Relaxed structures from a DFT study of Mo on Al's site paired with one Al vacancy in Al8Mo3 (C2/m)

They can include metastable forms and reference structures, such as a clean host or a free molecule. Learned potentials proposed many of the starting structures, and made any amorphous part.

A periodic cell (Al70Mo28), relaxed in r2SCAN:
98
Lattice="0 10.8969 0 7.2788 0 9.8477 6.4837 -5.4485 -9.8477" pbc="T T T"
Al 5.779 -3.691 -8.082
Al 5.758 0.075 -8.064
Mo 6.862 2.492 -7.509
Al 7.605 5.34 -7.199
Al 7.647 -1.818 -7.147
Mo 4.98 -1.813 -6.487
Mo 4.997 5.377 -6.471
Mo 4.918 1.81 -6.238
Al 6.834 -3.671 -5.361
Al 6.854 0.031 -5.388
Al 6.839 3.706 -5.199
Al 8.805 1.825 -4.558
Al 8.806 -1.818 -4.525
Al 4.258 -0.097 -4.457
Al 4.23 3.709 -4.46
Al 8.849 5.466 -4.508
Al 4.258 7.242 -4.534
Mo 10.681 -3.634 -3.361
Mo 6.107 -1.824 -3.366
Mo 10.671 0.001 -3.369
Mo 6.094 1.82 -3.356
Mo 10.68 3.633 -3.374
Mo 6.099 5.454 -3.336
Al 3.399 1.831 -2.768
Al 7.998 -3.631 -2.722
Al 3.396 -1.843 -2.726
Al 7.994 0.004 -2.733
Al 8.005 3.633 -2.699
Al 3.391 5.458 -2.716
Al 9.893 -1.812 -1.755
Al 5.315 -0.001 -1.768
Al 9.905 1.817 -1.756
Al 9.906 5.442 -1.751
Al 5.304 7.27 -1.762
Al 5.301 3.638 -1.744
Al 11.852 -3.658 -0.864
Al 7.274 -1.812 -0.882
Al 2.687 0.038 -0.934
Al 11.85 0.038 -0.862
Al 7.271 1.815 -0.878
Al 11.892 3.623 -0.92
Al 2.65 3.654 -0.863
Al 7.271 5.453 -0.872
Al 2.67 7.238 -0.92
Mo 4.607 -1.808 -0.023
Mo 13.755 -1.812 0.007
Mo 9.186 0.003 0.011
Mo 4.587 1.823 -0.001
Mo 9.203 3.623 0.01
Mo 4.583 5.46 0
Mo 9.188 7.259 0.007
Mo 0.021 10.878 -0.03
Al 1.988 9.128 0.76
Al 11.117 -1.815 0.889
Al 6.52 0.007 0.89
Al 1.903 1.793 0.883
Al 6.504 3.634 0.896
Al 11.172 5.345 0.917
Al 1.847 5.543 0.943
Al 6.501 7.266 0.89
Al 11.27 1.944 0.982
Al 3.802 7.29 1.746
Al 8.483 -1.818 1.768
Al 3.9 -0.001 1.769
Al 8.517 1.824 1.779
Al 3.843 3.653 1.77
Al 8.487 5.442 1.766
Al 10.374 0.008 2.71
Al 5.762 1.827 2.725
Al 5.743 5.46 2.718
Al 10.391 7.236 2.711
Al 5.763 9.075 2.716
Al 10.368 3.632 2.792
Mo 3.052 1.806 3.349
Mo 3.017 5.478 3.349
Mo 7.662 7.26 3.349
Mo 7.658 0.003 3.354
Mo 7.651 3.637 3.359
Mo 3.042 9.095 3.353
Al 9.519 -1.831 4.495
Al 4.914 -0.007 4.494
Al 9.466 1.797 4.521
Al 4.893 3.642 4.5
Al 9.497 5.47 4.511
Al 4.888 7.275 4.492
Al 6.908 1.828 5.332
Al 6.917 5.436 5.32
Al 6.933 9.082 5.314
Mo 8.792 7.258 6.449
Mo 8.791 0.002 6.462
Mo 8.782 3.627 6.479
Al 6.092 0.004 7.104
Al 6.074 3.633 7.133
Al 6.092 7.257 7.088
Al 7.973 5.432 8.044
Al 7.999 9.096 8.035
Al 7.976 1.81 8.086
Mo 7.335 7.267 9.718

A periodic cell (Al70Mo28), relaxed in r2SCAN:
98
Lattice="0 10.8969 0 7.2788 0 9.8477 6.4837 -5.4485 -9.8477" pbc="T T T"
Al 5.813 -3.644 -8.077
Al 5.763 -0.003 -8.087
Al 5.944 3.588 -8.048
Al 7.728 5.394 -7.195
Al 7.701 -1.775 -7.146
Al 7.578 1.768 -6.907
Mo 4.971 -1.824 -6.495
Mo 4.945 1.805 -6.475
Mo 4.984 5.43 -6.5
Al 6.841 -3.638 -5.372
Al 6.791 -0.068 -5.304
Al 6.811 3.707 -5.299
Al 8.839 -1.802 -4.535
Al 4.224 0.017 -4.52
Al 4.23 3.603 -4.514
Al 8.828 5.534 -4.475
Al 4.254 7.258 -4.536
Al 8.815 1.764 -4.449
Mo 10.696 -3.629 -3.359
Mo 6.109 -1.816 -3.388
Mo 10.683 -0.002 -3.361
Mo 6.091 1.826 -3.361
Mo 10.689 3.643 -3.359
Mo 6.098 5.458 -3.373
Al 3.41 -1.802 -2.762
Al 3.401 5.432 -2.771
Al 7.988 -3.611 -2.722
Al 7.981 -0.011 -2.707
Al 3.381 1.799 -2.672
Al 7.988 3.646 -2.741
Al 9.893 -1.818 -1.764
Al 5.282 0.019 -1.8
Al 9.885 1.819 -1.758
Al 5.279 3.647 -1.758
Al 9.898 5.453 -1.757
Al 5.309 7.26 -1.795
Al 2.681 7.24 -1.016
Al 11.868 -3.642 -0.876
Al 7.268 -1.812 -0.899
Al 11.851 0.004 -0.881
Al 7.25 1.826 -0.883
Al 11.875 3.617 -0.879
Al 2.667 3.683 -0.863
Al 7.256 5.455 -0.894
Al 2.659 -0.125 -0.783
Mo 4.65 -1.797 -0.118
Mo 9.193 -3.634 -0.008
Mo 9.178 0.001 -0.006
Mo 4.589 1.817 0.01
Mo 0.009 3.633 0.003
Mo 9.178 3.636 -0.001
Mo 4.582 5.48 -0.032
Mo 0.039 10.868 0.029
Al 11.097 -1.826 0.884
Al 6.489 -0.014 0.885
Al 1.954 1.823 0.881
Al 11.104 1.824 0.891
Al 6.488 3.654 0.886
Al 11.123 5.425 0.893
Al 1.971 5.595 0.914
Al 6.452 7.275 0.851
Mo 2.608 8.423 1.252
Al 8.44 -1.821 1.747
Al 3.882 -0.083 1.784
Al 8.459 1.817 1.765
Al 3.873 3.702 1.76
Al 8.452 5.46 1.752
Al 10.347 -0.008 2.714
Al 5.76 1.825 2.702
Al 10.366 3.632 2.719
Al 5.715 5.53 2.675
Al 10.363 7.256 2.712
Al 5.667 8.996 2.667
Mo 7.642 7.272 3.342
Mo 7.647 -0.005 3.356
Mo 3.09 1.824 3.351
Mo 7.651 3.645 3.352
Mo 3.069 5.538 3.358
Mo 3.021 9.078 3.574
Al 9.501 -1.819 4.494
Al 4.952 0.015 4.498
Al 9.498 1.81 4.506
Al 4.939 3.655 4.489
Al 9.505 5.439 4.493
Al 4.903 7.249 4.529
Al 6.938 1.816 5.334
Al 6.928 5.444 5.317
Al 6.932 9.084 5.32
Mo 8.782 7.257 6.446
Mo 8.788 -0.012 6.49
Mo 8.785 3.621 6.485
Al 6.113 -0.003 7.127
Al 6.098 3.621 7.121
Al 6.096 7.264 7.115
Al 8.02 1.796 8.115
Al 7.97 5.444 8.059
Al 8.027 9.056 8.111
Mo 7.268 7.232 9.832

A periodic cell (Al70Mo28), relaxed in r2SCAN:
98
Lattice="0 10.8969 0 7.2788 0 9.8477 6.4837 -5.4485 -9.8477" pbc="T T T"
Mo 6.485 -1.808 -9.838
Mo 6.485 5.438 -9.838
Al 5.763 -3.633 -8.102
Al 5.852 0.023 -8.032
Al 5.852 3.607 -8.031
Al 7.678 -1.827 -7.172
Al 7.678 5.457 -7.172
Mo 7.766 1.815 -6.801
Mo 4.952 -1.83 -6.504
Mo 4.923 1.815 -6.454
Mo 4.952 5.46 -6.504
Al 6.819 -3.633 -5.354
Al 6.778 -0.153 -5.307
Al 6.778 3.783 -5.307
Al 8.856 -1.845 -4.53
Al 4.201 -0.033 -4.524
Al 4.201 3.664 -4.524
Al 8.855 5.475 -4.53
Al 4.237 7.264 -4.517
Al 8.893 1.815 -4.396
Mo 6.13 1.815 -3.459
Mo 10.695 -3.633 -3.363
Mo 6.098 -1.829 -3.367
Mo 10.691 0.003 -3.367
Mo 10.691 3.627 -3.367
Mo 6.098 5.459 -3.367
Al 7.994 -3.633 -2.734
Al 3.407 -1.823 -2.727
Al 7.993 -0.035 -2.714
Al 3.39 1.815 -2.724
Al 7.993 3.665 -2.714
Al 3.407 5.453 -2.727
Al 9.896 -1.821 -1.764
Al 5.295 0.004 -1.789
Al 5.295 3.625 -1.789
Al 9.896 5.451 -1.764
Al 9.905 1.815 -1.747
Al 5.298 7.263 -1.739
Al 11.853 -3.633 -0.883
Al 7.25 -1.832 -0.887
Al 2.675 -0.034 -0.867
Al 11.864 0.008 -0.877
Al 7.254 1.815 -0.902
Al 11.864 3.623 -0.877
Al 2.675 3.664 -0.867
Al 7.25 5.462 -0.888
Al 2.727 7.263 -0.905
Mo 9.18 -3.633 -0.014
Mo 4.603 -1.792 -0.044
Mo 9.173 0 -0.016
Mo 4.585 1.815 -0.01
Mo 9.173 3.63 -0.016
Mo 4.603 5.422 -0.044
Mo 0.023 7.264 0.033
Al 11.094 -1.804 0.883
Al 6.488 -0.007 0.874
Al 1.929 1.815 0.862
Al 11.089 1.815 0.907
Al 6.488 3.637 0.874
Al 11.094 5.434 0.883
Al 1.999 5.584 0.939
Al 6.414 7.263 0.872
Al 1.998 8.943 0.938
Al 8.435 -1.824 1.742
Al 3.867 -0.045 1.743
Al 3.867 3.675 1.743
Al 8.435 5.454 1.742
Al 8.459 1.815 1.761
Al 10.339 -0.018 2.723
Al 5.765 1.815 2.697
Al 10.339 3.649 2.723
Al 5.722 5.487 2.68
Al 10.341 7.264 2.704
Al 5.722 9.039 2.68
Mo 7.649 -0.006 3.349
Mo 3.084 1.815 3.328
Mo 7.649 3.636 3.349
Mo 7.634 7.263 3.339
Mo 3.052 5.483 3.412
Mo 3.051 9.044 3.411
Al 9.497 -1.833 4.503
Al 4.963 0.015 4.503
Al 9.501 1.815 4.497
Al 4.962 3.615 4.503
Al 9.497 5.463 4.503
Al 4.951 7.263 4.501
Al 6.947 1.815 5.335
Al 6.935 5.444 5.324
Al 6.935 9.083 5.324
Mo 8.795 -0.005 6.493
Mo 8.796 3.636 6.494
Mo 8.787 7.263 6.483
Al 6.109 -0.004 7.122
Al 6.109 3.634 7.122
Al 6.105 7.263 7.107
Al 7.997 1.815 8.094
Al 8.009 5.458 8.102
Al 8.009 9.069 8.102

A periodic cell (Al70Mo28), relaxed in r2SCAN:
98
Lattice="0 10.8969 0 7.2788 0 9.8477 6.4837 -5.4485 -9.8477" pbc="T T T"
Mo 6.488 -1.798 -9.833
Mo 6.488 5.429 -9.833
Al 5.737 -3.633 -8.112
Al 5.774 0.095 -8.066
Al 5.774 3.535 -8.066
Al 7.639 -1.832 -7.174
Al 7.639 5.463 -7.173
Mo 7.738 1.815 -6.85
Mo 4.952 -1.813 -6.511
Mo 4.952 5.444 -6.511
Mo 5.001 1.815 -6.335
Al 6.813 -3.633 -5.357
Al 6.769 -0.146 -5.305
Al 6.769 3.777 -5.305
Al 8.852 -1.863 -4.499
Al 4.2 -0.04 -4.527
Al 4.2 3.671 -4.527
Al 8.852 5.494 -4.499
Al 4.227 7.264 -4.53
Al 8.876 1.815 -4.404
Mo 6.095 -1.833 -3.365
Mo 10.677 0.013 -3.384
Mo 6.129 1.815 -3.443
Mo 10.677 3.618 -3.384
Mo 6.095 5.464 -3.365
Mo 10.7 -3.633 -3.349
Al 7.993 -3.633 -2.706
Al 3.398 -1.827 -2.738
Al 7.99 -0.035 -2.703
Al 3.388 1.815 -2.743
Al 7.99 3.666 -2.703
Al 3.398 5.458 -2.738
Al 9.919 -1.812 -1.751
Al 5.298 0.006 -1.8
Al 5.298 3.625 -1.8
Al 9.919 5.443 -1.751
Al 5.292 7.264 -1.765
Al 9.865 1.815 -1.718
Al 11.851 -3.633 -0.869
Al 7.261 -1.823 -0.885
Al 2.67 -0.019 -0.887
Al 7.255 1.815 -0.904
Al 2.67 3.65 -0.888
Al 7.261 5.454 -0.885
Al 2.685 7.264 -0.903
Al 11.799 0.183 -0.734
Al 11.799 3.448 -0.734
Mo 9.179 -3.633 -0.008
Mo 4.595 -1.814 -0.013
Mo 9.117 -0.045 -0.045
Mo 4.576 1.815 -0.025
Mo 9.117 3.676 -0.045
Mo 4.596 5.445 -0.013
Mo 0.105 7.264 -0.002
Al 11.092 -1.782 0.866
Al 6.508 0 0.865
Al 1.915 1.815 0.862
Al 6.508 3.63 0.865
Al 11.092 5.413 0.866
Al 1.921 5.493 0.903
Al 6.51 7.264 0.886
Al 1.921 9.035 0.903
Al 8.519 1.815 1.695
Al 8.494 -1.812 1.77
Al 3.886 0.005 1.752
Al 3.886 3.626 1.752
Al 8.494 5.443 1.77
Al 3.891 7.264 1.766
Al 10.404 0.12 2.581
Al 10.404 3.511 2.581
Al 5.784 1.815 2.702
Al 5.792 5.437 2.72
Al 10.362 7.264 2.709
Al 5.792 9.091 2.72
Mo 7.66 0.016 3.338
Mo 3.069 1.815 3.346
Mo 7.66 3.615 3.338
Mo 3.072 5.451 3.394
Mo 7.66 7.264 3.354
Mo 3.072 9.077 3.394
Al 9.526 -1.775 4.461
Al 4.966 0.033 4.523
Al 9.509 1.815 4.472
Al 4.966 3.598 4.523
Al 9.526 5.406 4.461
Al 4.992 7.264 4.529
Al 6.958 5.436 5.336
Al 6.958 9.092 5.336
Al 6.944 1.815 5.362
Mo 8.791 -0.003 6.489
Mo 8.791 3.634 6.489
Mo 8.795 7.264 6.473
Al 6.095 7.264 7.133
Al 6.085 -0.047 7.177
Al 6.085 3.678 7.177
Al 7.973 1.815 8.087
Al 7.97 5.455 8.075
Al 7.97 9.073 8.075

A periodic cell (Al70Mo28), relaxed in r2SCAN:
98
Lattice="0 10.8969 0 7.2788 0 9.8477 6.4837 -5.4485 -9.8477" pbc="T T T"
Al 5.781 -3.633 -8.081
Al 5.787 -0.001 -8.078
Al 5.787 3.633 -8.078
Al 7.672 -1.819 -7.108
Al 7.687 1.816 -7.097
Al 7.672 5.451 -7.108
Mo 4.974 -1.818 -6.486
Mo 4.975 1.816 -6.487
Mo 4.974 5.45 -6.486
Al 6.81 -3.633 -5.324
Al 6.827 -0.01 -5.321
Al 6.827 3.641 -5.321
Al 8.824 -1.844 -4.497
Al 4.243 -0.011 -4.518
Al 8.803 1.816 -4.457
Al 4.243 3.643 -4.518
Al 8.824 5.476 -4.497
Al 4.24 7.264 -4.506
Mo 10.696 -3.633 -3.37
Mo 6.088 -1.832 -3.356
Mo 10.681 0 -3.369
Mo 6.104 1.816 -3.369
Mo 10.681 3.632 -3.369
Mo 6.088 5.464 -3.356
Al 7.978 -3.633 -2.699
Al 3.401 -1.809 -2.721
Al 7.968 -0.049 -2.681
Al 3.396 1.816 -2.749
Al 7.968 3.681 -2.681
Al 3.401 5.441 -2.721
Al 9.87 -1.818 -1.777
Al 5.308 0.008 -1.778
Al 9.87 1.816 -1.77
Al 5.308 3.623 -1.778
Al 9.87 5.45 -1.777
Al 5.265 7.264 -1.721
Al 11.854 -3.633 -0.89
Al 2.681 0.004 -0.891
Al 11.845 -0.005 -0.886
Al 7.267 1.816 -0.895
Al 2.681 3.627 -0.891
Al 11.845 3.636 -0.886
Al 2.694 7.264 -0.866
Al 7.214 -1.964 -0.776
Al 7.214 5.595 -0.776
Mo 9.264 -3.633 -0.024
Mo 4.57 -1.753 -0.049
Mo 0.012 -0.004 0.001
Mo 9.187 -0.003 -0.001
Mo 4.588 1.816 -0.004
Mo 0.012 3.636 0.001
Mo 9.187 3.635 0
Mo 4.57 5.385 -0.049
Mo 0.002 7.264 0.003
Al 6.507 -0.001 0.843
Al 6.507 3.633 0.843
Al 11.099 -1.821 0.885
Al 1.927 1.816 0.887
Al 11.091 1.816 0.89
Al 1.944 5.455 0.898
Al 11.099 5.453 0.885
Al 1.944 9.074 0.898
Al 8.429 -1.878 1.718
Al 8.43 5.51 1.718
Al 3.883 -0.018 1.767
Al 8.462 1.816 1.753
Al 3.883 3.65 1.767
Mo 4.013 7.265 1.768
Al 5.807 5.46 2.627
Al 5.807 9.069 2.627
Al 10.354 -0.016 2.715
Al 5.776 1.816 2.704
Al 10.354 3.648 2.715
Al 10.352 7.264 2.707
Mo 7.659 -0.018 3.333
Mo 7.659 3.65 3.333
Mo 3.079 1.816 3.362
Mo 3.068 5.463 3.415
Mo 7.628 7.264 3.387
Mo 3.068 9.065 3.415
Al 9.502 -1.834 4.502
Al 4.933 -0.007 4.497
Al 9.513 1.816 4.494
Al 4.933 3.639 4.497
Al 9.502 5.465 4.502
Al 4.95 7.264 4.52
Al 6.936 1.816 5.319
Al 6.929 5.451 5.322
Al 6.929 9.077 5.322
Mo 8.78 -0.001 6.473
Mo 8.78 3.633 6.473
Mo 8.787 7.264 6.487
Al 6.095 -0.002 7.109
Al 6.095 3.634 7.109
Al 6.094 7.264 7.123
Al 7.989 1.816 8.078
Al 7.998 5.448 8.085
Al 7.998 9.08 8.085

A periodic cell (Al70Mo28), relaxed in r2SCAN:
98
Lattice="0 10.8969 0 7.2788 0 9.8477 6.4837 -5.4485 -9.8477" pbc="T T T"
Mo 6.484 -1.794 -9.822
Mo 6.484 5.424 -9.822
Al 5.792 -3.633 -8.071
Al 5.808 0.078 -8.043
Al 5.807 3.552 -8.043
Al 7.679 -1.793 -7.138
Al 7.679 5.423 -7.137
Mo 4.97 -1.803 -6.494
Mo 4.97 5.433 -6.494
Mo 4.891 1.815 -6.387
Al 6.817 -3.633 -5.359
Al 6.864 0.03 -5.391
Al 6.864 3.601 -5.391
Al 8.83 1.815 -4.552
Al 8.82 -1.865 -4.512
Al 4.238 -0.044 -4.508
Al 4.238 3.674 -4.508
Al 8.819 5.496 -4.512
Al 4.24 7.264 -4.523
Mo 10.691 -3.633 -3.351
Mo 6.102 -1.812 -3.392
Mo 10.685 -0.001 -3.372
Mo 6.089 1.815 -3.446
Mo 10.685 3.632 -3.372
Mo 6.101 5.442 -3.391
Al 7.989 -0.005 -2.763
Al 7.989 3.635 -2.764
Al 7.983 -3.633 -2.72
Al 3.401 -1.82 -2.719
Al 3.366 1.815 -2.715
Al 3.401 5.45 -2.719
Al 9.887 -1.813 -1.767
Al 5.29 0.014 -1.804
Al 9.874 1.815 -1.783
Al 5.29 3.616 -1.803
Al 9.887 5.443 -1.767
Al 5.305 7.264 -1.795
Al 11.851 -3.633 -0.87
Al 7.258 -1.797 -0.908
Al 11.842 0.006 -0.889
Al 7.251 1.815 -0.915
Al 11.842 3.624 -0.889
Al 7.257 5.428 -0.908
Al 2.706 7.264 -0.865
Al 2.666 -0.056 -0.844
Al 2.666 3.686 -0.844
Mo 4.63 -1.8 -0.067
Mo 4.629 5.431 -0.066
Mo 9.177 -3.633 -0.012
Mo 9.17 0.008 -0.013
Mo 4.577 1.815 -0.005
Mo 9.17 3.623 -0.013
Al 6.498 7.264 0.846
Al 11.106 -1.799 0.891
Al 6.496 0.008 0.862
Al 1.923 1.815 0.886
Al 11.088 1.815 0.895
Al 6.496 3.622 0.862
Al 11.106 5.43 0.891
Al 1.901 5.631 1.02
Al 1.9 8.897 1.02
Al 8.474 -1.813 1.749
Al 8.474 5.444 1.749
Al 3.854 -0.058 1.755
Al 8.467 1.815 1.759
Al 3.854 3.686 1.755
Mo 3.941 7.266 1.906
Al 10.351 -0.001 2.73
Al 5.758 1.815 2.703
Al 10.351 3.631 2.73
Al 5.783 5.412 2.725
Al 10.36 7.264 2.717
Al 5.784 9.116 2.727
Mo 7.658 -0.004 3.346
Mo 3.076 1.815 3.341
Mo 7.658 3.634 3.346
Mo 7.654 7.264 3.333
Mo 3.106 5.436 3.46
Mo 3.105 9.091 3.463
Al 9.507 -1.825 4.508
Al 4.923 0.026 4.505
Al 9.513 1.815 4.511
Al 4.924 3.606 4.504
Al 9.507 5.456 4.507
Al 4.958 7.263 4.561
Al 6.936 1.815 5.335
Al 6.944 5.444 5.339
Al 6.944 9.083 5.339
Mo 8.781 -0.004 6.494
Mo 8.781 3.634 6.495
Mo 8.795 7.264 6.484
Al 6.096 0 7.127
Al 6.096 3.63 7.127
Al 6.1 7.263 7.135
Al 7.994 1.815 8.114
Al 8.001 5.449 8.093
Al 8 9.078 8.093
Mo 7.239 7.264 9.786

A periodic cell (Al70Mo28), relaxed in r2SCAN:
98
Lattice="0 10.8969 0 7.2788 0 9.8477 6.4837 -5.4485 -9.8477" pbc="T T T"
Al 5.775 -3.633 -8.082
Al 5.776 0.002 -8.076
Al 5.778 3.632 -8.082
Al 7.675 -1.824 -7.105
Al 7.673 1.821 -7.083
Al 7.673 5.455 -7.112
Mo 4.973 -1.819 -6.481
Mo 4.979 1.823 -6.48
Mo 4.972 5.443 -6.485
Al 6.804 -3.651 -5.335
Al 6.821 0.003 -5.325
Al 6.826 3.647 -5.315
Al 8.818 -1.863 -4.466
Al 4.238 0.008 -4.519
Al 4.239 3.635 -4.508
Al 4.231 7.253 -4.512
Al 8.784 1.757 -4.428
Al 8.802 5.547 -4.449
Mo 6.046 -1.819 -3.489
Mo 10.683 -0.016 -3.359
Mo 6.095 1.798 -3.365
Mo 10.675 3.631 -3.376
Mo 6.094 5.465 -3.361
Mo 10.691 -3.619 -3.343
Al 3.393 -1.811 -2.73
Al 3.4 1.803 -2.731
Al 7.974 3.64 -2.733
Al 3.409 5.456 -2.72
Al 7.929 -3.498 -2.566
Al 7.934 -0.145 -2.586
Al 5.343 -0.072 -1.762
Al 9.861 1.812 -1.78
Al 5.302 3.619 -1.787
Al 9.861 5.451 -1.777
Al 5.333 7.346 -1.769
Al 9.851 -1.817 -1.699
Al 11.851 -3.637 -0.876
Al 2.676 -0.004 -0.891
Al 11.846 0.003 -0.88
Al 7.26 1.791 -0.887
Al 2.688 3.633 -0.893
Al 11.841 3.632 -0.89
Al 7.26 5.459 -0.885
Al 2.693 7.269 -0.881
Mo 4.619 5.446 -0.069
Mo 9.239 0.048 0.022
Mo 4.584 1.807 -0.013
Mo 0.025 3.64 0.009
Mo 9.18 3.627 -0.008
Mo 9.233 7.219 0.025
Mo 0.005 7.265 0.005
Mo 4.518 9.093 -0.015
Mo 0.008 10.89 0.006
Al 6.563 -0.165 0.731
Al 6.563 7.45 0.709
Al 6.499 3.624 0.849
Al 11.104 -1.814 0.885
Al 1.934 1.817 0.886
Al 11.089 1.819 0.888
Al 11.092 5.443 0.886
Al 1.943 5.462 0.899
Al 1.936 9.07 0.902
Al 8.501 -1.814 1.71
Al 8.442 1.811 1.747
Al 8.456 5.448 1.743
Al 3.895 -0.02 1.775
Al 3.895 3.676 1.764
Mo 3.913 7.238 1.846
Al 5.784 1.772 2.649
Al 10.365 0.005 2.709
Al 10.356 3.631 2.726
Al 5.81 5.471 2.668
Al 10.362 7.259 2.709
Al 5.786 9.099 2.704
Mo 7.663 -0.017 3.342
Mo 7.647 3.637 3.339
Mo 7.662 7.275 3.333
Mo 3.082 1.82 3.359
Mo 3.059 9.079 3.442
Mo 3.052 5.446 3.456
Al 9.501 -1.822 4.496
Al 4.918 0.033 4.517
Al 9.506 1.811 4.503
Al 4.936 3.603 4.499
Al 9.511 5.456 4.507
Al 4.927 7.256 4.55
Al 6.934 1.817 5.324
Al 6.935 5.446 5.324
Al 6.933 9.08 5.326
Mo 8.771 0 6.474
Mo 8.784 3.634 6.478
Mo 8.779 7.262 6.477
Al 6.089 0.003 7.118
Al 6.091 3.633 7.126
Al 6.093 7.259 7.121
Al 7.989 1.817 8.084
Al 7.993 5.45 8.084
Al 7.993 9.078 8.082

A periodic cell (Al70Mo28), relaxed in r2SCAN:
98
Lattice="0 10.8969 0 7.2788 0 9.8477 6.4837 -5.4485 -9.8477" pbc="T T T"
Al 5.777 -3.633 -8.083
Al 5.778 0.001 -8.079
Al 5.787 3.632 -8.074
Al 7.667 -1.826 -7.118
Al 7.677 1.811 -7.085
Al 7.674 5.46 -7.112
Mo 4.963 -1.817 -6.488
Mo 4.987 1.814 -6.478
Mo 4.977 5.452 -6.482
Al 6.811 -3.632 -5.323
Al 6.824 -0.017 -5.319
Al 6.826 3.649 -5.324
Al 8.806 -1.86 -4.465
Al 4.243 0.001 -4.517
Al 8.813 1.807 -4.476
Al 4.251 3.636 -4.508
Al 8.83 5.5 -4.495
Al 4.237 7.262 -4.513
Mo 10.685 -3.631 -3.352
Mo 6.105 -1.815 -3.36
Mo 10.677 0 -3.371
Mo 6.093 1.83 -3.372
Mo 10.689 3.633 -3.392
Mo 6.089 5.436 -3.363
Al 3.406 -1.81 -2.733
Al 7.966 0.041 -2.671
Al 3.384 1.811 -2.727
Al 7.983 3.641 -2.726
Al 3.393 5.45 -2.718
Al 7.959 -3.68 -2.648
Al 9.864 -1.815 -1.759
Al 5.315 0.021 -1.774
Al 9.859 1.821 -1.781
Al 5.253 3.62 -1.751
Al 9.864 5.444 -1.776
Al 5.31 7.26 -1.778
Al 11.844 -3.637 -0.88
Al 7.261 -1.798 -0.88
Al 2.683 -0.004 -0.89
Al 11.839 0.006 -0.884
Al 2.668 3.632 -0.887
Al 11.849 3.632 -0.891
Al 2.702 7.27 -0.877
Al 7.197 2.006 -0.757
Al 7.202 5.247 -0.762
Mo 4.62 -1.799 -0.05
Mo 4.556 5.477 -0.072
Mo 13.755 -1.81 0.001
Mo 9.182 0.019 0.008
Mo 4.525 1.775 -0.024
Mo 9.273 3.629 -0.024
Mo 0.008 7.265 0.003
Mo 9.174 7.252 0.01
Mo 0.009 10.888 0.004
Al 6.51 7.239 0.829
Al 11.086 -1.813 0.888
Al 6.502 0.039 0.855
Al 1.924 1.809 0.879
Al 11.093 1.825 0.892
Al 11.097 5.438 0.89
Al 1.934 5.465 0.891
Al 1.952 9.065 0.905
Al 8.405 1.904 1.736
Al 3.89 3.658 1.697
Al 8.425 5.362 1.733
Al 8.464 -1.812 1.754
Al 3.899 -0.027 1.778
Mo 3.94 7.248 1.866
Al 5.808 1.958 2.567
Al 5.835 5.278 2.558
Al 10.35 0.015 2.712
Al 10.368 3.631 2.723
Al 10.346 7.251 2.711
Al 5.8 9.104 2.716
Mo 7.659 0.016 3.338
Mo 3.075 1.83 3.35
Mo 7.645 7.245 3.327
Mo 3.059 5.435 3.429
Mo 3.068 9.08 3.441
Mo 7.701 3.64 3.471
Al 9.513 -1.819 4.496
Al 4.946 0.084 4.473
Al 9.51 1.808 4.505
Al 4.925 3.606 4.499
Al 9.514 5.464 4.508
Al 4.958 7.217 4.521
Al 6.939 1.805 5.333
Al 6.937 5.459 5.332
Al 6.932 9.083 5.319
Mo 8.778 -0.008 6.475
Mo 8.774 3.635 6.476
Mo 8.786 7.271 6.477
Al 6.09 -0.003 7.115
Al 6.084 3.633 7.122
Al 6.095 7.268 7.118
Al 7.992 1.814 8.082
Al 7.997 5.453 8.084
Al 7.999 9.078 8.088
